Relaxed point defects in MgHgTe2 (R3m)

Each is one defect in a periodic cell, named by the atoms that it adds and removes. Nearby atoms may have rearranged, and its site needn't be the most stable one. Unless it was free, the lattice is the bulk crystal's, which may come from another functional.

One interstitial Be atom (BeHg12Mg12Te24, charge +2), relaxed in r2SCAN+rVV10:
49
Lattice="-9.197 2.6549 -7.4349 -2.2992 -9.2923 -7.4349 -11.4962 1.3275 7.4349" pbc="T T T"
Mg -11.506 -6.608 -14.805
Hg -11.481 -4.034 -11.212
Te -13.798 -5.34 -10.244
Te -9.192 -5.265 -10.19
Be -13.774 -1.971 -9.151
Mg -13.818 -5.286 -7.463
Mg -9.219 -5.371 -7.402
Mg -18.419 -5.306 -7.432
Mg -4.624 -5.345 -7.433
Mg -11.332 -1.294 -7.38
Mg -6.892 -1.295 -7.381
Te -13.782 -2.551 -6.772
Te -6.909 -6.666 -6.612
Te -16.106 -6.592 -6.612
Te -11.551 -6.626 -6.606
Te -18.41 -2.675 -6.575
Te -9.117 -2.723 -6.55
Te -11.484 1.334 -6.579
Hg -4.571 -2.373 -3.935
Hg -11.533 -6.733 -3.806
Hg -6.919 -6.745 -3.814
Hg -16.105 -6.629 -3.818
Hg -18.396 -2.64 -3.766
Hg -9.372 -2.461 -3.784
Hg -16.177 1.347 -3.753
Hg -11.41 1.294 -3.764
Hg -6.85 1.432 -3.793
Hg -13.739 -2.62 -3.165
Te -9.227 -7.959 -2.788
Te -11.419 -4.076 -2.78
Te -16.115 -3.993 -2.804
Te -6.729 -4.045 -2.783
Te -2.45 -4.001 -2.75
Te -13.806 0.101 -2.829
Te -18.425 -0.029 -2.742
Te -9.114 0.06 -2.736
Te -4.608 0.097 -2.74
Mg -11.486 -4.008 0.035
Mg -7.013 -3.925 0.027
Mg -9.247 0.006 0.047
Mg -13.809 0.071 -0.028
Mg -4.613 -0.041 0.06
Te -13.806 -5.28 0.846
Te -16.08 -1.332 0.751
Te -11.559 -1.339 0.818
Te -18.408 2.675 0.841
Te -6.946 -1.305 0.86
Hg -11.186 -1.105 3.56
Te -11.557 1.377 4.696

One interstitial Be atom (BeHg12Mg12Te24), loosely relaxed in r2SCAN+rVV10:
49
Lattice="-9.197 2.6549 -7.4349 -2.2992 -9.2923 -7.4349 -11.4962 1.3275 7.4349" pbc="T T T"
Mg -11.405 -6.575 -14.73
Hg -11.49 -3.844 -10.965
Te -13.751 -5.322 -10.093
Te -9.199 -5.315 -10.116
Mg -13.815 -5.351 -7.299
Mg -18.399 -5.326 -7.338
Mg -9.175 -5.294 -7.318
Mg -11.436 -1.353 -7.173
Mg -16.133 -1.343 -7.136
Te -16.125 -6.734 -6.553
Te -11.429 1.373 -6.586
Te -11.481 -6.621 -6.478
Te -18.457 -2.684 -6.473
Te -13.784 -2.693 -6.488
Te -6.859 -6.556 -6.407
Te -9.104 -2.66 -6.396
Hg -4.665 -2.732 -5.181
Hg -11.387 1.393 -3.795
Hg -16.162 -6.934 -3.716
Hg -11.436 -6.594 -3.643
Hg -13.806 -2.741 -3.642
Hg -18.37 -2.642 -3.607
Hg -16.164 1.355 -3.646
Hg -6.796 -6.529 -3.531
Hg -9.033 -2.613 -3.521
Hg -6.775 1.26 -3.542
Be -4.673 -2.72 -2.962
Te -13.715 0.043 -3.022
Te -16.126 -4.239 -2.919
Te -18.627 0.1 -2.923
Te -9.141 -7.931 -2.696
Te -11.429 -3.944 -2.691
Te -9.186 0.053 -2.658
Te -6.759 -3.911 -2.463
Te -2.51 -3.855 -2.512
Te -4.595 -0.265 -2.535
Te -16.126 -1.338 -0.479
Mg -13.742 0.043 -0.254
Mg -16.083 -4.106 -0.124
Mg -18.503 0.079 -0.128
Mg -11.52 -3.968 0.1
Mg -9.256 0.014 0.137
Mg -4.599 0.064 0.238
Te -11.61 -1.293 0.883
Te -6.935 -1.29 0.941
Te -13.813 -5.247 1.017
Te -18.357 2.618 1.009
Hg -11.783 -1.242 3.72
Te -11.438 1.361 4.768

One interstitial Be atom (BeHg12Mg12Te24, charge +1, atomic moments summing to 0.6 μB), loosely relaxed in r2SCAN+rVV10:
49
Lattice="-9.197 2.6549 -7.4349 -2.2992 -9.2923 -7.4349 -11.4962 1.3275 7.4349" pbc="T T T"
Mg -11.407 -6.578 -14.716
Hg -11.502 -3.93 -10.991
Te -13.761 -5.347 -10.083
Te -9.169 -5.295 -10.134
Mg -18.387 -5.305 -7.337
Mg -13.812 -5.349 -7.284
Mg -9.185 -5.301 -7.34
Mg -16.095 -1.325 -7.188
Mg -11.461 -1.343 -7.21
Te -11.432 1.368 -6.585
Te -16.126 -6.724 -6.548
Te -11.481 -6.625 -6.49
Te -18.408 -2.659 -6.5
Te -13.783 -2.689 -6.499
Te -6.875 -6.582 -6.438
Te -9.139 -2.66 -6.436
Hg -4.691 -2.749 -5.012
Hg -11.422 1.372 -3.797
Hg -16.108 -6.916 -3.73
Hg -11.424 -6.593 -3.671
Hg -13.786 -2.736 -3.652
Hg -16.161 1.374 -3.655
Hg -6.792 -6.6 -3.576
Hg -18.337 -2.623 -3.64
Hg -9.11 -2.578 -3.572
Hg -6.854 1.294 -3.564
Te -13.756 0.023 -2.983
Te -16.111 -4.207 -2.909
Te -18.597 0.097 -2.908
Te -9.145 -7.924 -2.697
Te -11.431 -3.956 -2.693
Be -4.663 -2.694 -2.717
Te -9.213 0.053 -2.65
Te -6.762 -3.904 -2.573
Te -2.511 -3.871 -2.591
Te -4.608 -0.246 -2.601
Te -16.147 -1.352 -0.248
Mg -13.711 0.052 -0.232
Mg -16.08 -4.178 -0.134
Mg -18.561 0.118 -0.13
Mg -11.495 -3.975 0.102
Mg -9.243 0.012 0.149
Mg -4.598 0.04 0.214
Te -11.589 -1.306 0.89
Te -6.925 -1.295 0.934
Te -13.794 -5.252 1.007
Te -18.346 2.639 1.002
Hg -11.742 -1.199 3.708
Te -11.425 1.37 4.779
